Relaxed point defects in CdSiAsP (Cc)

Each is one defect in a periodic cell, named by the atoms that it adds and removes. Nearby atoms may have rearranged, and its site needn't be the most stable one. Unless it was free, the lattice is the bulk crystal's, which may come from another functional.

One Cd vacancy (As16Cd15P16Si16, net moment 1.7 μB), relaxed in r2SCAN+rVV10:
63
Lattice="-8.1916 -8.1874 -0.0552 8.1916 -8.1874 0.0552 -24.5022 0 10.4765" pbc="T T T"
Si 4.014 -9.152 0.037
Cd -4.036 -5.178 -0.019
Cd 0.062 -1.113 0.001
As -2.096 -9.336 1.157
P 2.09 -8.975 1.18
P -1.858 -13.113 1.296
P -5.936 -9.023 1.279
As -6.315 -5.259 1.3
P -1.867 -4.916 1.317
As -2.233 -1.165 1.327
As 1.883 -5.268 1.35
Cd -6.078 -2.909 2.526
Si -6.149 -15.433 2.565
Si -10.276 -11.295 2.596
Si -2.038 -11.268 2.58
Cd -6.056 -11.195 2.623
Si -6.152 -7.202 2.605
Cd -10.15 -7.082 2.602
Cd -1.919 -7.123 2.608
P -12.127 -11.452 3.888
As -8.344 -11.099 3.937
P -16.157 -7.359 3.866
P -7.974 -7.36 3.927
As -12.435 -7.013 3.915
As -4.213 -7.03 3.95
P -12.059 -3.246 3.877
As -8.326 -2.911 3.913
Si -12.289 -13.272 5.245
Cd -12.175 -9.287 5.247
Si -16.385 -9.17 5.197
Cd -16.272 -5.188 5.206
Si -12.274 -5.063 5.239
Si -8.192 -9.166 5.274
Cd -8.075 -5.174 5.251
Cd -12.197 -1.099 5.257
P -18.21 -9.008 6.518
As -18.545 -5.237 6.549
P -14.125 -13.163 6.583
As -14.467 -9.38 6.555
P -10.015 -9.014 6.591
As -10.341 -5.278 6.597
P -14.115 -4.887 6.555
As -14.47 -1.176 6.581
Si -18.373 -15.399 7.905
Si -22.563 -11.286 7.897
Si -14.32 -11.319 7.88
Cd -18.313 -11.184 7.86
Si -18.418 -7.196 7.854
Cd -22.521 -7.139 7.949
Cd -14.228 -7.087 7.855
Cd -18.208 -2.973 7.938
P -28.45 -7.34 9.088
P -24.339 -3.305 9.139
As -20.574 -2.913 9.148
As -20.589 -11.093 9.178
P -20.25 -7.356 9.157
As -16.49 -7.005 9.206
P -24.309 -11.294 9.327
As -24.749 -7.239 9.399
Si -24.53 -13.221 10.448
Si -28.623 -9.159 10.413
Cd -20.342 -5.18 10.494
Si -24.549 -5.136 10.468
